Relaxed structures from a DFT study of Y on C's site in C (Fd-3m)

They can include metastable forms and reference structures, such as a clean host or a free molecule. Learned potentials proposed many of the starting structures, and made any amorphous part.

A periodic cell (C255Y, net moment 1 μB), relaxed in r2SCAN:
256
Lattice="-7.1201 7.1201 7.1201 7.1201 -7.1201 7.1201 7.1201 7.1201 -7.1201" pbc="T T T"
C 6.233 6.231 -6.226
C 7.121 5.34 -5.337
C 5.344 7.125 -5.338
C 4.46 6.241 -4.451
C 6.232 4.45 -4.449
C 3.569 3.565 -3.563
C 7.119 3.559 -3.56
C 5.342 5.341 -3.562
C 2.676 2.671 -2.668
C 9.775 2.674 -2.66
C 4.451 4.445 -2.677
C 8.006 4.453 -2.669
C 6.229 6.229 -2.673
C 4.448 8.01 -2.673
C 2.672 9.787 -2.669
C 7.117 1.779 -1.78
C 5.339 3.544 -1.794
C 8.892 3.564 -1.774
C 3.55 5.331 -1.795
C 7.115 5.337 -1.783
C 5.334 7.115 -1.791
C 3.556 8.896 -1.783
C 1.782 10.673 -1.774
C 10.642 1.775 -1.742
C 2.689 0.885 -0.868
C 6.229 0.89 -0.89
C 9.769 0.895 -0.868
C 0.887 2.668 -0.884
C 4.448 2.66 -0.895
C 8.005 2.669 -0.885
C 2.661 4.442 -0.895
C 6.224 4.421 -0.916
C 4.432 6.213 -0.919
C 2.64 8.005 -0.916
C 0.888 9.786 -0.885
C 5.323 5.281 -0.054
C 3.5 7.104 -0.054
C 0.002 -0.003 0.007
C 3.57 -0.001 0.013
C 7.119 0.004 0.001
C 10.678 0.006 0.006
C 1.779 1.774 0.006
C 5.339 1.776 0.001
C 8.888 1.781 0.013
C 3.547 3.54 -0.007
C -0.007 3.561 0.006
C 7.114 3.554 -0.001
C 1.759 5.328 -0.007
C 1.773 8.896 -0.001
C -0.001 10.669 0.013
C 6.178 6.157 0.838
C 4.375 7.959 0.838
C 2.674 -0.892 0.896
C 6.231 -0.885 0.89
C 9.798 -0.877 0.891
C 0.888 0.886 0.894
C 4.454 0.887 0.896
C 8.004 0.893 0.896
C 11.57 0.894 0.894
C -0.895 2.669 0.894
C 2.66 2.657 0.891
C 6.227 2.665 0.89
C 9.784 2.672 0.896
C 0.876 4.441 0.891
C 4.426 4.413 0.878
C 8.004 4.45 0.894
C -0.894 6.235 0.896
C 2.631 6.207 0.878
C 0.884 8.008 0.89
C -0.888 9.785 0.896
C 2.669 9.785 0.894
C 0.891 11.565 0.896
C 5.003 6.785 1.515
C 3.56 -1.779 1.785
C 7.126 -1.767 1.777
C 10.701 -1.758 1.781
C 1.779 -0.002 1.783
C 5.341 0.001 1.783
C 8.901 0.006 1.781
C -0.006 1.775 1.783
C 3.557 1.774 1.781
C 7.117 1.779 1.783
C 10.679 1.782 1.783
C 1.757 3.538 1.781
C 5.331 3.547 1.777
C -1.783 3.56 1.783
C 8.898 3.559 1.785
C -0.007 5.338 1.781
C 3.488 5.269 1.78
C 7.104 5.328 1.789
C -1.78 7.122 1.783
C 1.765 7.113 1.777
C -0.003 8.898 1.783
C 3.547 8.885 1.789
C -1.775 10.682 1.781
C 1.777 10.679 1.785
C 2.655 -2.656 2.676
C 6.236 -2.658 2.673
C 9.828 -2.631 2.668
C 0.886 -0.887 2.672
C 4.45 -0.889 2.672
C 8.012 -0.883 2.67
C -0.891 0.89 2.671
C 2.669 0.887 2.671
C 6.229 0.89 2.67
C 9.789 0.893 2.671
C -2.668 2.667 2.672
C 0.878 2.659 2.669
C 4.446 2.663 2.67
C 8.008 2.669 2.672
C -0.894 4.45 2.671
C 2.63 4.411 2.668
C 6.222 4.438 2.673
C 4.365 6.146 2.657
C -2.67 6.231 2.672
C 0.881 6.227 2.67
C -0.891 8.01 2.67
C 2.657 8.003 2.673
C -2.664 9.793 2.67
C 0.888 9.789 2.672
C 3.53 -3.531 3.562
C 7.124 -3.543 3.562
C 1.771 -1.772 3.561
C 5.338 -1.773 3.564
C 8.904 -1.77 3.557
C -0.002 0.001 3.559
C 3.56 0 3.56
C 7.116 0.003 3.558
C 10.68 0.003 3.558
C -1.78 1.779 3.559
C 1.778 1.777 3.558
C 5.341 1.777 3.558
C 8.898 1.78 3.56
C 3.553 3.55 3.557
C -3.553 3.552 3.561
C -0.004 3.559 3.558
C 7.12 3.553 3.564
C -1.781 5.341 3.56
C 1.768 5.335 3.557
C 5.334 5.323 3.562
C -3.554 7.119 3.564
C -0.004 7.123 3.558
C 3.542 7.115 3.562
C -1.778 8.898 3.558
C 1.772 8.901 3.564
C 9.784 -0.887 4.443
C 0.89 0.89 4.447
C 4.456 0.89 4.444
C 8.002 0.89 4.444
C -0.891 2.671 4.447
C 2.674 2.667 4.443
C 0.886 4.455 4.443
C -0.891 6.237 4.444
C -0.891 9.783 4.444
C 6.211 -4.415 4.496
C 4.445 -2.656 4.46
C 8.01 -2.663 4.452
C 2.666 -0.887 4.451
C 6.228 -0.887 4.451
C 6.23 2.667 4.451
C -2.668 4.447 4.451
C 4.448 4.443 4.452
C 8.013 4.436 4.46
C -4.437 6.226 4.46
C 2.662 6.229 4.452
C 6.247 6.195 4.496
C -2.668 8.009 4.451
C 0.886 8.011 4.451
C 4.414 8.028 4.496
C 8.896 -3.563 5.339
C 3.555 -1.773 5.346
C 7.114 -1.774 5.343
C 1.781 0.004 5.337
C 5.34 0.002 5.341
C 8.883 0 5.326
C 0.004 1.785 5.33
C 3.575 1.78 5.326
C 7.118 1.778 5.341
C -1.777 3.563 5.337
C 1.788 3.569 5.325
C 5.343 3.554 5.343
C -3.554 5.336 5.346
C 3.562 5.343 5.339
C -0.001 5.356 5.326
C -1.779 7.121 5.341
C 1.773 7.125 5.343
C -3.556 8.896 5.343
C 7.12 -5.339 5.355
C 5.344 -3.523 5.379
C 7.114 5.303 5.379
C -5.304 7.125 5.379
C 5.338 7.119 5.355
C 6.229 -6.23 6.239
C 4.442 -4.443 6.247
C 2.665 -2.666 6.236
C 0.887 -0.888 6.233
C 4.45 -0.886 6.235
C 7.999 -0.891 6.225
C -0.891 0.89 6.217
C 2.698 0.895 6.204
C 6.229 0.89 6.23
C -2.669 2.668 6.233
C 0.906 2.687 6.201
C 4.459 2.671 6.225
C -4.447 4.446 6.236
C -0.886 4.479 6.204
C 2.677 4.458 6.225
C -6.224 6.223 6.247
C -2.667 6.231 6.235
C 0.89 6.24 6.225
C 4.451 6.232 6.236
C 6.224 -2.65 6.252
C 6.234 4.43 6.252
C 5.336 -5.337 7.128
C 3.554 -3.555 7.13
C 1.774 -1.775 7.127
C 5.338 -1.769 7.133
C -0.013 0.012 7.11
C 3.565 0.005 7.119
C 7.115 0 7.121
C -1.769 1.768 7.11
C 1.838 1.796 7.066
C 5.343 1.78 7.121
C -3.556 3.555 7.127
C 0.015 3.619 7.066
C 3.579 3.572 7.113
C -5.336 5.335 7.13
C -1.777 5.346 7.119
C 5.345 5.34 7.126
C 1.791 5.36 7.113
C 4.447 -2.665 8.016
C 2.669 -0.885 8.014
C 0.962 0.941 7.958
C 4.454 0.892 8.01
C -0.84 2.743 7.958
C 2.706 2.693 7.998
C -2.666 4.45 8.014
C 0.912 4.487 7.998
C 4.462 4.459 8.011
C 0.334 2.116 8.635
C 3.56 -1.779 8.905
C 1.791 0.015 8.909
C 3.572 1.787 8.897
C -1.766 3.572 8.909
C 1.85 3.631 8.9
Y -0.891 0.89 9.511
C 2.683 -2.684 9.796
C 0.915 -0.916 9.83
C 2.681 0.897 9.794
C -2.697 2.696 9.83
C 0.973 2.754 9.777
C 1.808 -1.809 10.682
C 1.796 1.785 10.682
C 0.164 -0.165 10.891
C -1.946 1.945 10.89
C 0.924 0.872 11.616

A periodic cell (C255Y, charge -1), relaxed in r2SCAN:
256
Lattice="-7.1201 7.1201 7.1201 7.1201 -7.1201 7.1201 7.1201 7.1201 -7.1201" pbc="T T T"
C 8.048 6.177 -4.397
C 6.176 8.049 -4.397
C 5.344 5.345 -3.565
C 8.899 5.291 -3.51
C 5.29 8.9 -3.51
C 9.789 2.663 -2.664
C 4.455 4.456 -2.676
C 6.232 6.233 -2.669
C 8.015 4.423 -2.643
C 4.422 8.016 -2.643
C 7.122 1.779 -1.78
C 8.898 3.545 -1.764
C 5.352 3.567 -1.786
C 7.124 5.338 -1.775
C 3.566 5.353 -1.786
C 5.337 7.125 -1.775
C 3.544 8.9 -1.764
C 6.232 0.892 -0.89
C 4.473 2.682 -0.902
C 8.011 2.663 -0.882
C 11.568 2.667 -0.886
C 9.789 4.444 -0.882
C 2.681 4.474 -0.902
C 6.236 4.456 -0.89
C 0.891 6.234 -0.89
C 4.455 6.237 -0.89
C 2.662 8.012 -0.882
C 4.443 9.79 -0.882
C 2.666 11.57 -0.886
C 2.034 2.035 -0.254
C 3.569 0.006 0.006
C 7.121 0.003 0.003
C 5.348 1.784 -0.004
C 8.897 1.777 0.003
C 12.449 1.774 0.006
C 0.005 3.57 0.006
C 3.608 3.609 0
C 7.122 3.56 0.001
C 10.674 3.562 0.005
C 1.783 5.349 -0.004
C 8.898 5.34 0.003
C 5.354 5.355 0.001
C 0.002 7.122 0.003
C 3.559 7.123 0.001
C 1.776 8.898 0.003
C 5.339 8.899 0.003
C 3.561 10.675 0.005
C 1.773 12.45 0.006
C 6.232 -0.89 0.892
Y 0.889 0.89 0.891
C 4.458 0.89 0.89
C 8.009 0.89 0.89
C 11.56 0.89 0.89
C 2.722 2.723 0.851
C 6.232 2.67 0.889
C 9.785 2.67 0.892
C 0.889 4.459 0.89
C 4.476 4.477 0.884
C 8.009 4.45 0.89
C -0.891 6.234 0.892
C 2.669 6.234 0.888
C 6.236 6.237 0.888
C 0.889 8.01 0.89
C 4.449 8.01 0.89
C 2.669 9.787 0.892
C 0.889 11.561 0.89
C 7.122 -1.78 1.78
C 5.348 -0.004 1.784
C 8.897 0.003 1.777
C 12.449 0.006 1.774
C 3.569 1.774 1.774
C 7.121 1.777 1.777
C 10.67 1.784 1.784
C 1.773 3.57 1.774
C 5.344 3.562 1.776
C 8.896 3.56 1.78
C -0.005 5.349 1.784
C 3.561 5.345 1.776
C 7.12 5.34 1.778
C 1.776 7.122 1.777
C 5.339 7.121 1.778
C 0.002 8.898 1.777
C 3.559 8.897 1.78
C 1.783 10.671 1.784
C 0.005 12.45 1.774
C 2.034 -0.255 2.035
C -0.256 2.035 2.035
C 9.789 -2.664 2.663
C 4.473 -0.902 2.683
C 8.011 -0.883 2.663
C 11.568 -0.887 2.667
C 2.722 0.851 2.723
C 6.232 0.888 2.671
C 9.785 0.892 2.671
C 0.85 2.723 2.723
C 4.449 2.667 2.667
C 8.007 2.663 2.663
C 11.545 2.682 2.683
C 6.229 4.444 2.663
C -0.903 4.474 2.683
C 2.666 4.451 2.667
C 9.782 4.456 2.671
C 0.887 6.234 2.671
C 4.443 6.23 2.663
C 8.007 6.23 2.667
C -0.884 8.012 2.663
C 2.662 8.008 2.663
C 6.229 8.008 2.667
C 0.891 9.787 2.671
C 4.455 9.783 2.671
C 2.681 11.546 2.683
C -0.888 11.57 2.667
C 8.898 -1.765 3.545
C 7.119 3.545 3.545
C 5.332 5.333 3.548
C 3.544 7.121 3.545
C -1.766 8.9 3.545
C 5.352 -1.787 3.567
C 0.005 0.006 3.57
C 3.608 0 3.61
C 7.122 0.001 3.56
C 10.674 0.005 3.563
C 1.773 1.774 3.57
C 5.344 1.775 3.563
C 8.896 1.779 3.56
C -0.001 3.609 3.61
C 3.554 3.555 3.556
C 10.666 3.567 3.567
C 1.774 5.345 3.563
C 8.894 5.338 3.555
C -1.788 5.353 3.567
C 0 7.123 3.56
C 7.115 7.116 3.551
C 1.778 8.897 3.56
C 5.337 8.895 3.555
C 0.004 10.675 3.563
C 3.566 10.667 3.567
C 8.015 -2.643 4.423
C 9.789 -0.883 4.445
C 6.229 2.663 4.445
C 4.443 4.444 4.444
C 8.003 4.423 4.423
C 2.661 6.23 4.445
C 6.217 6.218 4.426
C -2.644 8.016 4.423
C 4.422 8.004 4.423
C -0.884 9.79 4.445
C 4.455 -2.676 4.457
C 2.681 -0.902 4.475
C 6.236 -0.89 4.456
C 0.889 0.89 4.459
C 4.476 0.884 4.478
C 8.009 0.89 4.45
C -0.903 2.682 4.475
C 2.666 2.667 4.451
C 9.782 2.67 4.456
C -2.677 4.456 4.457
C 0.883 4.477 4.477
C -0.891 6.237 4.456
C 0.889 8.01 4.45
C 5.344 -3.565 5.345
C 8.899 -3.511 5.291
C 7.124 -1.775 5.338
C 1.783 -0.004 5.349
C 8.898 0.003 5.34
C -0.005 1.784 5.349
C 3.561 1.775 5.345
C 7.12 1.777 5.34
C 5.332 3.547 5.334
C 1.774 3.562 5.345
C 8.894 3.555 5.338
C -3.566 5.345 5.345
C 3.546 5.333 5.334
C 7.119 5.291 5.291
C -1.776 7.125 5.338
C 1.776 7.121 5.34
C 5.29 7.12 5.291
C -3.512 8.9 5.291
C 3.554 8.895 5.338
C 3.566 -1.787 5.353
C 5.354 0 5.356
C -1.788 3.567 5.353
C -0.001 5.355 5.356
C 8.048 -4.397 6.178
C 6.232 -2.669 6.234
C 0.891 -0.89 6.234
C 4.455 -0.89 6.238
C -0.891 0.892 6.234
C 2.669 0.888 6.234
C 6.236 0.888 6.238
C 0.887 2.67 6.234
C 4.443 2.663 6.23
C 8.007 2.667 6.23
C 2.661 4.444 6.23
C 6.217 4.426 6.218
C -0.891 4.456 6.238
C -2.671 6.233 6.234
C 0.887 6.237 6.238
C 4.424 6.218 6.218
C 7.97 6.177 6.178
C -4.398 8.049 6.178
C 2.665 8.008 6.23
C 6.176 7.971 6.178
C 6.864 6.865 6.866
C 5.337 -1.775 7.125
C 0.002 0.003 7.122
C 3.559 0.001 7.123
C 1.776 1.777 7.122
C 5.339 1.777 7.121
C 3.544 3.545 7.121
C 0 3.56 7.123
C 7.115 3.551 7.117
C -1.776 5.338 7.125
C 1.776 5.34 7.121
C 5.29 5.291 7.12
C 3.55 7.116 7.117
C 6.176 -4.397 8.049
C 4.422 -2.643 8.016
C 2.662 -0.883 8.013
C 0.889 0.89 8.01
C 4.449 0.89 8.01
C -0.884 2.663 8.013
C 2.662 2.663 8.008
C 6.229 2.666 8.009
C -2.644 4.423 8.016
C 4.422 4.423 8.005
C 0.889 4.45 8.01
C -4.398 6.177 8.05
C 2.665 6.23 8.009
C 6.176 6.177 7.971
C 5.29 -3.511 8.901
C 3.544 -1.765 8.9
C 1.776 0.003 8.898
C 5.339 0.003 8.9
C 0.002 1.777 8.898
C 3.559 1.779 8.898
C -1.766 3.545 8.9
C 1.778 3.56 8.898
C 5.337 3.555 8.896
C -3.512 5.291 8.901
C 3.554 5.338 8.896
C 4.443 -0.883 9.791
C 2.669 0.892 9.787
C 0.891 2.67 9.787
C 4.455 2.67 9.783
C -0.884 4.444 9.791
C 3.561 0.005 10.675
C 1.783 1.784 10.672
C 0.004 3.562 10.675
C 3.566 3.567 10.668
C 2.681 2.682 11.546
C 2.666 -0.887 11.57
C 0.889 0.89 11.562
C -0.888 2.667 11.57
C 1.773 0.006 12.45
C 0.005 1.774 12.451
